Relaxed structures from a DFT study of interstitial O at the coincidence interface of B20 CoSi(001) with two sheets of graphene

They can include metastable forms and reference structures, such as a clean host or a free molecule. Learned potentials proposed many of the starting structures, and made any amorphous part.

A periodic cell (C60Co48OSi48), relaxed in r2SCAN+rVV10 with the first 46 atoms held:
157
Lattice="8.7486 0 0 0 8.7486 0 1.9064 1.4703 21.3063" pbc="T T T"
C 3.593 1.201 15.536
C 2.238 1.596 15.544
C 1.842 2.95 15.548
C 3.99 8.596 15.549
C 5.925 1.786 15.564
C 4.571 2.179 15.555
C 8.259 2.369 15.584
C 6.903 2.764 15.576
C 9.238 3.348 15.565
C 4.177 3.535 15.566
C 2.821 3.928 15.556
C 6.508 4.119 15.555
C 5.155 4.514 15.559
C 8.843 4.702 15.559
C 7.488 5.097 15.554
C 2.426 5.284 15.564
C 9.821 5.679 15.573
C 4.761 5.868 15.554
C 3.407 6.262 15.568
C 7.092 6.451 15.572
C 5.738 6.847 15.556
C 9.427 7.034 15.595
C 8.072 7.43 15.605
C 3.01 7.617 15.573
C 1.655 8.012 15.579
C 5.343 8.201 15.555
C 7.677 8.786 15.586
C 6.32 9.18 15.57
C 10.008 9.366 15.568
C 8.655 9.762 15.577
Co 3.533 2.921 18.769
Co 7.903 2.899 18.754
Si 2.714 5.113 18.761
Si 7.092 5.099 18.757
Co 3.523 7.294 18.759
Co 7.903 7.28 18.751
Si 2.715 9.491 18.763
Si 7.088 9.472 18.757
Si 5.713 2.848 19.347
Si 10.085 2.848 19.347
Si 5.711 7.226 19.334
Si 10.083 7.224 19.342
Co 4.876 5.074 19.565
Co 9.248 5.068 19.566
Co 4.873 9.445 19.571
Co 9.249 9.444 19.57
Co 3.857 0.492 0.413
Co 8.231 0.492 0.414
Si 2.978 2.719 0.36
Si 7.352 2.719 0.362
Co 3.858 4.867 0.411
Co 8.231 4.867 0.412
Si 2.978 7.092 0.362
Si 7.351 7.093 0.363
Co 1.657 1.403 1.698
Co 6.033 1.401 1.696
Si 0.79 3.549 1.742
Si 5.166 3.547 1.741
Co 1.657 5.778 1.696
Co 6.031 5.776 1.696
Si 0.79 7.923 1.744
Si 5.165 7.921 1.743
Si 3.8 1.36 2.549
Si 3.801 5.733 2.55
Si 8.172 5.735 2.549
Si 8.172 1.359 2.552
Co 2.929 3.595 2.595
Co 7.303 3.595 2.595
Co 2.929 7.967 2.596
Co 7.304 7.97 2.6
Si 1.609 0.541 3.923
Si 5.985 0.542 3.923
Co 0.739 2.683 3.874
Co 5.118 2.684 3.872
Si 1.613 4.919 3.918
Si 5.985 4.914 3.925
Co 0.736 7.059 3.877
Co 5.117 7.056 3.879
Si 2.984 2.728 4.726
Si 7.351 2.737 4.731
Si 2.979 7.103 4.727
Si 7.347 7.109 4.741
Co 3.845 0.498 4.77
Co 8.216 0.497 4.794
Co 3.847 4.865 4.779
Co 8.221 4.876 4.777
Co 1.677 1.421 6.048
Co 6.056 1.413 6.046
Co 1.668 5.791 6.049
Si 5.17 3.546 6.136
Si 0.8 3.567 6.102
Co 6.058 5.775 6.056
Si 0.783 7.938 6.121
Si 5.174 7.936 6.109
Si 3.82 1.349 6.915
Si 8.176 1.391 6.928
Co 2.933 3.579 6.927
Co 7.303 3.605 6.934
Si 3.793 5.711 6.915
Si 8.191 5.74 6.915
Co 2.916 7.955 6.92
Co 7.29 8 6.972
Co 0.812 2.715 8.197
Co 5.116 7.003 8.161
Co 0.767 7.067 8.223
Co 5.195 2.615 8.258
Si 1.627 4.921 8.432
Si 1.649 9.303 8.379
Si 5.999 4.879 8.478
Si 5.997 9.191 8.611
Si 3.02 2.635 9.029
Si 7.41 2.716 9.049
Co 3.812 4.816 9.03
Co 8.206 4.88 9.04
Si 2.991 7.007 9.026
Si 7.35 6.983 9.042
Co 3.793 9.193 9.003
Co 8.312 9.367 9.053
O 6.914 8.392 9.95
C 3.142 2.388 12.236
C 1.786 2.783 12.231
C 4.122 3.365 12.233
C 1.391 4.138 12.223
C 3.726 4.722 12.206
C 2.369 5.117 12.217
C 3.539 1.032 12.269
C 9.557 1.805 12.293
C 8.202 2.199 12.339
C 5.476 2.97 12.286
C 7.806 3.554 12.297
C 6.452 3.95 12.299
C 8.785 4.534 12.257
C 6.058 5.305 12.315
C 4.705 5.701 12.277
C 8.39 5.889 12.323
C 1.974 6.471 12.266
C 9.369 6.867 12.33
C 4.31 7.055 12.32
C 2.955 7.449 12.285
C 2.557 8.803 12.282
C 1.203 9.199 12.313
C 4.894 9.385 12.338
C 7.225 1.221 12.416
C 5.872 1.615 12.353
C 7.035 6.284 12.384
C 5.288 8.03 12.397
C 8.973 8.221 12.387
C 6.641 7.636 12.462
C 7.62 8.615 12.469
Co 7.018 8.531 20.85
Si 3.524 2.021 20.861
Si 7.897 2.016 20.857
Co 2.643 4.164 20.852
Co 7.018 4.158 20.85
Si 3.525 6.397 20.856
Si 7.898 6.392 20.854
Co 2.641 8.537 20.852

A periodic cell (C60Co48OSi48), relaxed in r2SCAN+rVV10 with the first 46 atoms held:
157
Lattice="8.7486 0 0 0 8.7486 0 1.9064 1.4703 21.3063" pbc="T T T"
C 3.593 1.201 15.536
C 2.238 1.596 15.544
C 1.842 2.95 15.548
C 3.99 8.596 15.549
C 5.925 1.786 15.564
C 4.571 2.179 15.555
C 8.259 2.369 15.584
C 6.903 2.764 15.576
C 9.238 3.348 15.565
C 4.177 3.535 15.566
C 2.821 3.928 15.556
C 6.508 4.119 15.555
C 5.155 4.514 15.559
C 8.843 4.702 15.559
C 7.488 5.097 15.554
C 2.426 5.284 15.564
C 9.821 5.679 15.573
C 4.761 5.868 15.554
C 3.407 6.262 15.568
C 7.092 6.451 15.572
C 5.738 6.847 15.556
C 9.427 7.034 15.595
C 8.072 7.43 15.605
C 3.01 7.617 15.573
C 1.655 8.012 15.579
C 5.343 8.201 15.555
C 7.677 8.786 15.586
C 6.32 9.18 15.57
C 10.008 9.366 15.568
C 8.655 9.762 15.577
Co 3.533 2.921 18.769
Co 7.903 2.899 18.754
Si 2.714 5.113 18.761
Si 7.092 5.099 18.757
Co 3.523 7.294 18.759
Co 7.903 7.28 18.751
Si 2.715 9.491 18.763
Si 7.088 9.472 18.757
Si 5.713 2.848 19.347
Si 10.085 2.848 19.347
Si 5.711 7.226 19.334
Si 10.083 7.224 19.342
Co 4.876 5.074 19.565
Co 9.248 5.068 19.566
Co 4.873 9.445 19.571
Co 9.249 9.444 19.57
Co 3.857 0.489 0.415
Co 8.231 0.489 0.416
Si 2.977 2.718 0.362
Si 7.352 2.717 0.363
Co 3.857 4.866 0.414
Co 8.23 4.865 0.414
Si 2.978 7.09 0.364
Si 7.351 7.09 0.364
Co 1.656 1.4 1.7
Co 6.032 1.398 1.698
Si 0.791 3.548 1.744
Si 5.165 3.546 1.742
Co 1.657 5.777 1.701
Co 6.031 5.774 1.7
Si 0.79 7.919 1.748
Si 5.165 7.917 1.746
Si 3.797 1.356 2.55
Si 8.174 1.356 2.552
Co 2.929 3.594 2.599
Co 7.303 3.593 2.598
Si 3.8 5.732 2.554
Si 8.173 5.733 2.552
Co 2.931 7.962 2.603
Co 7.304 7.963 2.604
Si 1.611 0.533 3.924
Si 5.984 0.534 3.923
Co 0.744 2.679 3.876
Co 5.116 2.677 3.872
Si 1.617 4.919 3.931
Si 5.988 4.915 3.931
Co 0.741 7.051 3.887
Co 5.117 7.052 3.886
Si 2.981 2.726 4.727
Si 7.349 2.722 4.72
Si 2.977 7.099 4.744
Si 7.351 7.099 4.747
Co 3.843 0.493 4.776
Co 8.22 0.483 4.782
Co 3.845 4.876 4.785
Co 8.222 4.878 4.781
Co 1.677 1.405 6.055
Co 6.035 1.394 6.054
Si 5.159 3.548 6.104
Si 0.797 3.563 6.102
Co 1.655 5.795 6.083
Co 6.043 5.78 6.076
Si 0.783 7.925 6.145
Si 5.164 7.924 6.125
Si 3.812 1.35 6.918
Si 8.175 1.378 6.884
Co 2.926 3.588 6.924
Co 7.291 3.578 6.889
Si 3.8 5.729 6.941
Si 8.195 5.731 6.931
Co 2.929 7.95 6.945
Co 7.301 7.95 6.987
Co 0.8 2.679 8.188
Co 5.158 2.66 8.219
Co 5.147 7.047 8.248
Co 0.766 7.087 8.334
Si 1.705 0.6 8.375
Si 5.961 4.814 8.437
Si 1.636 4.886 8.439
Si 5.997 9.286 8.405
Si 7.376 2.64 9.004
Si 3.014 2.666 9.047
Co 8.2 4.759 8.975
Si 7.211 6.783 9.029
Co 3.829 9.229 9.039
Co 8.287 9.321 8.993
Co 3.796 4.847 9.057
Si 3.002 7.037 9.07
O 8.29 7.698 9.882
C 3.145 2.461 12.245
C 4.124 3.438 12.228
C 3.728 4.795 12.216
C 3.54 1.105 12.264
C 7.228 1.294 12.349
C 5.874 1.69 12.293
C 9.56 1.877 12.301
C 8.207 2.273 12.313
C 1.789 2.856 12.25
C 5.478 3.043 12.254
C 7.81 3.627 12.273
C 6.455 4.023 12.266
C 1.395 4.211 12.25
C 8.789 4.608 12.266
C 2.372 5.189 12.253
C 6.062 5.378 12.279
C 4.708 5.774 12.259
C 8.395 5.963 12.332
C 7.04 6.357 12.337
C 1.977 6.544 12.316
C 4.313 7.127 12.298
C 2.958 7.521 12.312
C 5.291 8.105 12.319
C 2.561 8.876 12.31
C 1.206 9.271 12.346
C 4.896 9.459 12.283
C 9.373 6.94 12.376
C 6.645 7.712 12.368
C 8.978 8.294 12.413
C 7.623 8.69 12.406
Si 3.524 2.02 20.861
Si 7.897 2.015 20.858
Co 2.643 4.163 20.853
Co 7.018 4.157 20.852
Si 3.525 6.396 20.858
Si 7.898 6.391 20.855
Co 2.641 8.536 20.853
Co 7.017 8.53 20.851

A periodic cell (C60Co48OSi48), relaxed in r2SCAN+rVV10 with the first 46 atoms held:
157
Lattice="8.7486 0 0 0 8.7486 0 1.9064 1.4703 21.3063" pbc="T T T"
C 3.593 1.201 15.536
C 2.238 1.596 15.544
C 1.842 2.95 15.548
C 3.99 8.596 15.549
C 5.925 1.786 15.564
C 4.571 2.179 15.555
C 8.259 2.369 15.584
C 6.903 2.764 15.576
C 9.238 3.348 15.565
C 4.177 3.535 15.566
C 2.821 3.928 15.556
C 6.508 4.119 15.555
C 5.155 4.514 15.559
C 8.843 4.702 15.559
C 7.488 5.097 15.554
C 2.426 5.284 15.564
C 9.821 5.679 15.573
C 4.761 5.868 15.554
C 3.407 6.262 15.568
C 7.092 6.451 15.572
C 5.738 6.847 15.556
C 9.427 7.034 15.595
C 8.072 7.43 15.605
C 3.01 7.617 15.573
C 1.655 8.012 15.579
C 5.343 8.201 15.555
C 7.677 8.786 15.586
C 6.32 9.18 15.57
C 10.008 9.366 15.568
C 8.655 9.762 15.577
Co 3.533 2.921 18.769
Co 7.903 2.899 18.754
Si 2.714 5.113 18.761
Si 7.092 5.099 18.757
Co 3.523 7.294 18.759
Co 7.903 7.28 18.751
Si 2.715 9.491 18.763
Si 7.088 9.472 18.757
Si 5.713 2.848 19.347
Si 10.085 2.848 19.347
Si 5.711 7.226 19.334
Si 10.083 7.224 19.342
Co 4.876 5.074 19.565
Co 9.248 5.068 19.566
Co 4.873 9.445 19.571
Co 9.249 9.444 19.57
Co 3.857 0.486 0.415
Co 8.231 0.487 0.415
Si 2.978 2.715 0.36
Si 7.351 2.714 0.363
Co 3.858 4.862 0.413
Co 8.231 4.863 0.414
Si 2.978 7.088 0.363
Si 7.351 7.087 0.363
Co 1.658 1.396 1.699
Co 6.031 1.394 1.698
Si 0.791 3.543 1.742
Si 5.166 3.542 1.743
Co 1.657 5.772 1.701
Co 6.031 5.771 1.699
Si 0.791 7.915 1.747
Si 5.165 7.913 1.746
Si 8.172 1.351 2.549
Si 3.8 1.35 2.551
Co 2.93 3.587 2.597
Co 7.303 3.588 2.599
Si 3.799 5.727 2.551
Si 8.174 5.727 2.553
Co 2.931 7.958 2.603
Co 7.305 7.956 2.602
Si 1.61 0.527 3.922
Si 5.985 0.526 3.923
Co 0.743 2.67 3.871
Co 5.118 2.671 3.875
Si 1.614 4.908 3.93
Si 5.991 4.911 3.93
Co 0.744 7.046 3.885
Co 5.116 7.044 3.885
Si 2.975 2.714 4.719
Si 7.355 2.717 4.726
Si 2.977 7.092 4.746
Si 7.351 7.09 4.741
Co 3.846 0.476 4.782
Co 8.218 0.485 4.774
Co 3.848 4.87 4.779
Co 8.22 4.867 4.782
Co 1.662 1.384 6.055
Co 6.05 1.396 6.054
Si 0.785 3.537 6.103
Si 5.171 3.554 6.101
Co 1.671 5.77 6.074
Co 6.029 5.785 6.08
Si 0.791 7.914 6.123
Si 5.158 7.915 6.141
Si 8.186 1.336 6.916
Si 3.801 1.369 6.888
Co 2.918 3.567 6.889
Co 7.3 3.575 6.921
Si 3.821 5.721 6.929
Si 8.176 5.717 6.935
Co 7.303 7.936 6.942
Co 2.929 7.945 6.987
Co 0.783 2.645 8.216
Co 5.173 2.67 8.191
Co 0.774 7.035 8.244
Co 5.139 7.075 8.328
Si 6.075 0.588 8.368
Si 1.59 4.801 8.432
Si 6.01 4.874 8.441
Si 1.622 9.274 8.407
Si 2.998 2.635 9.01
Si 7.389 2.647 9.04
Co 3.822 4.753 8.976
Co 8.177 4.826 9.043
Si 2.836 6.776 9.024
Co 8.198 9.204 9.034
Co 3.914 9.315 9.005
Si 7.375 7.011 9.061
O 3.913 7.69 9.88
C 1.395 4.305 12.249
C 8.789 4.701 12.245
C 3.538 1.198 12.319
C 7.225 1.388 12.294
C 5.871 1.782 12.289
C 9.559 1.971 12.281
C 8.205 2.366 12.28
C 3.144 2.553 12.277
C 1.789 2.95 12.261
C 5.476 3.137 12.273
C 4.123 3.532 12.264
C 7.809 3.721 12.259
C 6.453 4.117 12.279
C 3.727 4.888 12.277
C 2.371 5.283 12.283
C 6.059 5.471 12.315
C 4.706 5.868 12.342
C 8.393 6.056 12.281
C 7.037 6.449 12.319
C 1.977 6.638 12.331
C 9.371 7.033 12.308
C 6.641 7.803 12.335
C 8.976 8.387 12.308
C 7.62 8.782 12.302
C 1.206 9.365 12.314
C 4.894 9.551 12.323
C 4.31 7.219 12.409
C 2.955 7.615 12.398
C 5.288 8.197 12.376
C 2.56 8.969 12.357
Si 3.524 2.018 20.861
Si 7.897 2.014 20.857
Co 2.643 4.161 20.853
Co 7.019 4.156 20.851
Si 3.525 6.394 20.858
Si 7.898 6.39 20.855
Co 2.642 8.534 20.852
Co 7.018 8.529 20.851

A periodic cell (C60Co48OSi48), relaxed in r2SCAN+rVV10 with the first 46 atoms held:
157
Lattice="8.7486 0 0 0 8.7486 0 1.9064 1.4703 21.3063" pbc="T T T"
C 3.593 1.201 15.536
C 2.238 1.596 15.544
C 1.842 2.95 15.548
C 3.99 8.596 15.549
C 5.925 1.786 15.564
C 4.571 2.179 15.555
C 8.259 2.369 15.584
C 6.903 2.764 15.576
C 9.238 3.348 15.565
C 4.177 3.535 15.566
C 2.821 3.928 15.556
C 6.508 4.119 15.555
C 5.155 4.514 15.559
C 8.843 4.702 15.559
C 7.488 5.097 15.554
C 2.426 5.284 15.564
C 9.821 5.679 15.573
C 4.761 5.868 15.554
C 3.407 6.262 15.568
C 7.092 6.451 15.572
C 5.738 6.847 15.556
C 9.427 7.034 15.595
C 8.072 7.43 15.605
C 3.01 7.617 15.573
C 1.655 8.012 15.579
C 5.343 8.201 15.555
C 7.677 8.786 15.586
C 6.32 9.18 15.57
C 10.008 9.366 15.568
C 8.655 9.762 15.577
Co 3.533 2.921 18.769
Co 7.903 2.899 18.754
Si 2.714 5.113 18.761
Si 7.092 5.099 18.757
Co 3.523 7.294 18.759
Co 7.903 7.28 18.751
Si 2.715 9.491 18.763
Si 7.088 9.472 18.757
Si 5.713 2.848 19.347
Si 10.085 2.848 19.347
Si 5.711 7.226 19.334
Si 10.083 7.224 19.342
Co 4.876 5.074 19.565
Co 9.248 5.068 19.566
Co 4.873 9.445 19.571
Co 9.249 9.444 19.57
Co 3.854 0.491 0.415
Co 8.228 0.491 0.415
Si 2.975 2.718 0.362
Si 7.349 2.717 0.364
Co 3.855 4.864 0.414
Co 8.228 4.864 0.414
Si 2.975 7.09 0.363
Si 7.349 7.09 0.363
Co 1.653 1.403 1.701
Co 6.027 1.4 1.7
Si 0.786 3.545 1.747
Si 5.161 3.543 1.746
Co 1.652 5.774 1.699
Co 6.028 5.772 1.698
Si 0.788 7.921 1.745
Si 5.161 7.919 1.742
Si 3.793 5.73 2.549
Si 3.795 1.358 2.554
Si 8.168 1.359 2.553
Co 2.926 3.588 2.602
Co 7.3 3.589 2.604
Si 8.169 5.729 2.551
Co 2.925 7.968 2.6
Co 7.299 7.967 2.598
Si 1.611 0.543 3.931
Si 5.982 0.54 3.93
Co 0.735 2.677 3.886
Co 5.111 2.678 3.886
Si 1.605 4.907 3.924
Si 5.978 4.908 3.923
Co 0.738 7.052 3.876
Co 5.11 7.05 3.872
Si 2.97 2.725 4.743
Si 7.345 2.724 4.747
Si 2.974 7.099 4.727
Si 7.343 7.095 4.72
Co 3.839 0.501 4.783
Co 8.215 0.502 4.78
Co 3.837 4.868 4.776
Co 8.214 4.858 4.782
Co 1.646 1.419 6.081
Co 6.035 1.405 6.074
Si 0.776 3.55 6.144
Si 5.157 3.55 6.124
Co 1.669 5.78 6.056
Co 6.027 5.768 6.055
Si 0.789 7.936 6.102
Si 5.151 7.921 6.103
Si 3.791 1.357 6.934
Si 8.186 1.356 6.928
Co 2.921 3.578 6.944
Si 3.804 5.723 6.922
Si 8.167 5.751 6.887
Co 7.283 7.949 6.888
Co 2.918 7.96 6.923
Co 7.293 3.578 6.987
Co 5.139 2.674 8.245
Co 5.146 7.034 8.219
Co 0.79 7.054 8.191
Co 0.757 2.71 8.33
Si 5.986 4.91 8.41
Si 1.695 4.974 8.377
Si 5.95 9.19 8.428
Si 1.622 9.259 8.434
Si 7.204 2.41 9.026
Co 8.279 4.946 8.999
Si 3.003 7.041 9.049
Si 7.361 7.011 9.006
Co 8.182 9.131 8.972
Co 3.786 9.225 9.041
Si 2.993 2.662 9.063
Co 3.817 4.851 9.053
O 8.286 3.32 9.885
C 3.57 1.141 12.246
C 3.757 4.829 12.242
C 4.926 9.495 12.239
C 7.258 1.332 12.331
C 5.904 1.726 12.289
C 3.173 2.497 12.269
C 1.818 2.892 12.32
C 5.508 3.08 12.301
C 4.154 3.474 12.262
C 1.422 4.246 12.333
C 2.399 5.223 12.271
C 6.09 5.412 12.315
C 4.737 5.808 12.261
C 8.424 5.994 12.333
C 7.068 6.391 12.315
C 2.006 6.577 12.272
C 9.401 6.973 12.29
C 4.342 7.161 12.258
C 2.986 7.556 12.256
C 6.674 7.745 12.275
C 5.32 8.139 12.254
C 9.007 8.328 12.284
C 7.653 8.725 12.286
C 2.59 8.911 12.261
C 1.236 9.308 12.294
C 9.589 1.913 12.351
C 8.236 2.309 12.407
C 7.839 3.664 12.432
C 6.487 4.058 12.363
C 8.817 4.641 12.389
Si 3.522 2.02 20.862
Si 7.896 2.016 20.858
Co 2.641 4.163 20.853
Co 7.016 4.157 20.852
Si 3.523 6.395 20.857
Si 7.896 6.39 20.855
Co 2.64 8.536 20.853
Co 7.016 8.53 20.851

A periodic cell (C60Co48OSi48), relaxed in r2SCAN+rVV10 with the first 46 atoms held:
157
Lattice="8.7486 0 0 0 8.7486 0 1.9064 1.4703 21.3063" pbc="T T T"
C 3.593 1.201 15.536
C 2.238 1.596 15.544
C 1.842 2.95 15.548
C 3.99 8.596 15.549
C 5.925 1.786 15.564
C 4.571 2.179 15.555
C 8.259 2.369 15.584
C 6.903 2.764 15.576
C 9.238 3.348 15.565
C 4.177 3.535 15.566
C 2.821 3.928 15.556
C 6.508 4.119 15.555
C 5.155 4.514 15.559
C 8.843 4.702 15.559
C 7.488 5.097 15.554
C 2.426 5.284 15.564
C 9.821 5.679 15.573
C 4.761 5.868 15.554
C 3.407 6.262 15.568
C 7.092 6.451 15.572
C 5.738 6.847 15.556
C 9.427 7.034 15.595
C 8.072 7.43 15.605
C 3.01 7.617 15.573
C 1.655 8.012 15.579
C 5.343 8.201 15.555
C 7.677 8.786 15.586
C 6.32 9.18 15.57
C 10.008 9.366 15.568
C 8.655 9.762 15.577
Co 3.533 2.921 18.769
Co 7.903 2.899 18.754
Si 2.714 5.113 18.761
Si 7.092 5.099 18.757
Co 3.523 7.294 18.759
Co 7.903 7.28 18.751
Si 2.715 9.491 18.763
Si 7.088 9.472 18.757
Si 5.713 2.848 19.347
Si 10.085 2.848 19.347
Si 5.711 7.226 19.334
Si 10.083 7.224 19.342
Co 4.876 5.074 19.565
Co 9.248 5.068 19.566
Co 4.873 9.445 19.571
Co 9.249 9.444 19.57
Co 3.858 0.489 0.417
Co 8.231 0.488 0.417
Si 2.979 2.716 0.362
Si 7.352 2.716 0.365
Co 3.859 4.863 0.415
Co 8.231 4.863 0.415
Si 2.979 7.089 0.364
Si 7.352 7.089 0.365
Co 1.658 1.399 1.701
Co 6.033 1.397 1.702
Si 0.791 3.544 1.746
Si 5.167 3.542 1.747
Co 1.658 5.773 1.7
Co 6.033 5.771 1.7
Si 0.791 7.918 1.746
Si 5.168 7.918 1.747
Si 3.802 1.355 2.555
Si 8.173 1.352 2.556
Co 2.931 3.588 2.6
Co 7.304 3.587 2.605
Si 3.802 5.729 2.552
Si 8.173 5.728 2.554
Co 2.932 7.963 2.601
Co 7.304 7.963 2.606
Si 1.612 0.534 3.925
Si 5.991 0.536 3.94
Co 0.741 2.673 3.878
Co 5.123 2.674 3.885
Si 1.612 4.907 3.924
Si 5.992 4.912 3.931
Co 0.741 7.049 3.879
Co 5.123 7.05 3.883
Si 2.979 2.726 4.732
Si 7.354 2.715 4.742
Si 2.983 7.095 4.729
Si 7.354 7.097 4.745
Co 3.851 0.495 4.784
Co 8.218 0.488 4.796
Co 3.85 4.87 4.783
Co 8.22 4.863 4.784
Co 1.671 1.402 6.057
Co 6.065 1.395 6.103
Si 0.791 3.544 6.115
Si 5.176 3.558 6.103
Co 1.684 5.771 6.052
Co 6.055 5.777 6.077
Si 0.799 7.913 6.111
Si 5.173 7.919 6.123
Si 3.793 1.351 6.924
Co 2.908 3.593 6.922
Co 7.312 3.571 6.942
Si 3.821 5.722 6.939
Si 8.187 5.711 6.93
Co 2.94 7.939 6.918
Si 8.206 1.32 6.956
Co 7.296 7.955 6.967
Co 0.775 2.66 8.228
Co 5.114 2.713 8.157
Co 0.809 7.003 8.188
Co 5.187 7.057 8.255
Si 1.658 9.26 8.381
Si 1.645 4.872 8.453
Si 6.009 4.893 8.478
Si 5.934 9.275 8.481
Si 2.998 2.648 9.036
Co 3.826 4.831 9.036
Si 3.01 7 9.028
Co 3.773 9.203 9.028
Si 7.393 2.77 9.061
Co 8.225 4.834 9.057
Si 7.403 6.961 9.057
Co 8.357 9.054 9.052
O 6.885 1.294 9.784
C 1.365 4.25 12.241
C 3.699 4.833 12.222
C 2.342 5.228 12.224
C 1.948 6.583 12.242
C 3.512 1.146 12.278
C 9.53 1.918 12.299
C 3.115 2.501 12.27
C 1.76 2.896 12.258
C 5.448 3.082 12.325
C 4.095 3.478 12.268
C 7.78 3.666 12.309
C 6.425 4.063 12.311
C 8.759 4.646 12.254
C 6.031 5.417 12.284
C 4.679 5.814 12.254
C 8.364 6.001 12.273
C 7.009 6.396 12.299
C 9.342 6.979 12.272
C 4.284 7.167 12.275
C 2.928 7.561 12.258
C 6.614 7.751 12.335
C 5.261 8.145 12.317
C 8.947 8.334 12.308
C 2.532 8.916 12.266
C 1.178 9.312 12.287
C 4.867 9.5 12.325
C 7.198 1.335 12.413
C 5.843 1.73 12.382
C 8.176 2.312 12.357
C 7.593 8.73 12.373
Si 3.525 2.019 20.862
Si 7.898 2.015 20.859
Co 2.643 4.162 20.853
Co 7.019 4.156 20.852
Si 3.525 6.394 20.858
Si 7.899 6.39 20.855
Co 2.642 8.535 20.853
Co 7.018 8.53 20.851

A slab (C60Co48OSi48, net moment 0.1 μB), relaxed in r2SCAN+rVV10 with the first 46 atoms held:
157
Lattice="8.7486 0 0 0 8.7486 0 0 0 31.25" pbc="T T F"
C 6.32 0.431 9.846
C 1.259 0.617 9.844
C 3.593 1.201 9.812
C 2.238 1.596 9.82
C 5.925 1.786 9.84
C 4.571 2.179 9.831
C 1.842 2.95 9.824
C 0.489 3.348 9.842
C 4.177 3.535 9.842
C 2.821 3.928 9.833
C 6.508 4.119 9.832
C 5.155 4.514 9.836
C 0.094 4.702 9.836
C 7.488 5.097 9.831
C 2.426 5.284 9.84
C 1.072 5.679 9.85
C 4.761 5.868 9.831
C 3.407 6.262 9.844
C 7.092 6.451 9.848
C 5.738 6.847 9.833
C 3.01 7.617 9.849
C 5.343 8.201 9.832
C 3.99 8.596 9.825
C 7.677 0.037 9.863
C 8.655 1.013 9.854
C 8.259 2.369 9.861
C 6.903 2.764 9.853
C 0.678 7.034 9.872
C 8.072 7.43 9.881
C 1.655 8.012 9.856
Si 2.715 0.742 13.039
Si 7.088 0.723 13.034
Co 3.533 2.921 13.045
Co 7.903 2.899 13.03
Si 2.714 5.113 13.038
Si 7.092 5.099 13.033
Co 3.523 7.294 13.036
Co 7.903 7.28 13.028
Si 1.336 2.848 13.624
Si 5.713 2.848 13.624
Si 1.334 7.224 13.619
Si 5.711 7.226 13.61
Co 0.5 0.695 13.847
Co 4.873 0.696 13.848
Co 0.499 5.068 13.842
Co 4.876 5.074 13.842
C 2.545 0.128 6.481
C 1.19 0.523 6.484
C 4.878 0.711 6.479
C 3.523 1.106 6.478
C 7.211 1.294 6.484
C 5.856 1.689 6.481
C 0.795 1.877 6.483
C 8.189 2.272 6.484
C 3.128 2.461 6.477
C 1.773 2.856 6.479
C 5.461 3.044 6.48
C 4.106 3.439 6.478
C 7.794 3.627 6.483
C 6.439 4.022 6.481
C 1.378 4.21 6.481
C 0.024 4.606 6.483
C 3.711 4.794 6.479
C 2.357 5.189 6.481
C 6.044 5.377 6.481
C 4.69 5.772 6.48
C 8.377 5.96 6.485
C 7.022 6.355 6.484
C 1.962 6.543 6.484
C 0.607 6.938 6.486
C 4.295 7.127 6.481
C 2.94 7.522 6.482
C 6.627 7.71 6.484
C 5.273 8.105 6.481
C 0.212 8.293 6.487
C 7.606 8.688 6.486
Co 7.006 4.149 15.148
Co 7.005 8.523 15.149
Si 3.519 2.003 15.16
Si 7.894 1.999 15.158
Co 2.631 4.155 15.15
Si 3.52 6.379 15.156
Si 7.894 6.375 15.154
Co 2.63 8.528 15.15
Co 1.384 1.938 16.027
Co 5.76 1.937 16.027
Si 0.498 4.177 15.965
Si 4.873 4.178 15.963
Co 1.385 6.312 16.025
Co 5.76 6.311 16.026
Si 0.498 8.551 15.966
Si 4.873 8.552 15.965
Co 3.568 2.859 17.31
Co 7.94 2.858 17.311
Co 3.567 7.233 17.309
Co 7.94 7.233 17.309
Si 2.698 0.628 17.366
Si 7.071 0.628 17.366
Si 2.698 5.004 17.363
Si 7.072 5.003 17.364
Co 0.46 0.676 18.222
Co 4.835 0.678 18.223
Si 1.331 2.813 18.171
Si 5.704 2.813 18.175
Co 0.463 5.053 18.222
Co 4.833 5.052 18.219
Si 1.333 7.189 18.172
Si 5.704 7.191 18.172
Si 3.516 1.993 19.547
Co 2.642 4.133 19.497
Co 7.017 4.133 19.497
Si 7.892 6.371 19.545
Co 2.646 8.507 19.506
Co 7.012 8.513 19.504
Si 7.889 1.994 19.555
Si 3.517 6.368 19.553
Co 1.381 1.948 20.41
Co 5.742 1.942 20.436
Si 0.513 4.178 20.358
Si 4.885 4.19 20.359
Co 1.382 6.315 20.415
Co 5.749 6.324 20.411
Si 0.511 8.556 20.357
Si 4.878 8.563 20.373
Co 3.585 2.879 21.668
Co 7.954 2.876 21.689
Si 7.071 5.014 21.743
Co 3.589 7.247 21.695
Co 7.945 7.249 21.674
Si 2.696 0.641 21.771
Si 7.054 0.643 21.768
Si 2.686 4.995 21.787
Co 0.444 0.651 22.565
Si 1.345 2.803 22.57
Si 5.686 2.836 22.587
Co 0.455 5.017 22.572
Co 4.816 5.053 22.589
Si 1.31 7.167 22.558
Si 5.717 7.192 22.554
Co 4.8 0.701 22.671
Co 7.076 4.139 23.839
Co 2.645 8.431 23.83
Co 2.732 4.034 23.923
Co 7.034 8.502 23.855
Si 7.945 1.985 24.043
Si 7.933 6.363 24.093
Si 3.558 6.318 24.167
Si 3.558 1.833 24.413
Co 1.342 1.878 24.679
Co 5.848 2.022 24.747
Si 0.553 4.092 24.735
Co 1.362 6.252 24.68
Co 5.761 6.314 24.71
Si 0.515 8.461 24.728
Si 4.957 4.182 24.756
Si 4.904 8.426 24.773
O 4.463 1.014 25.771
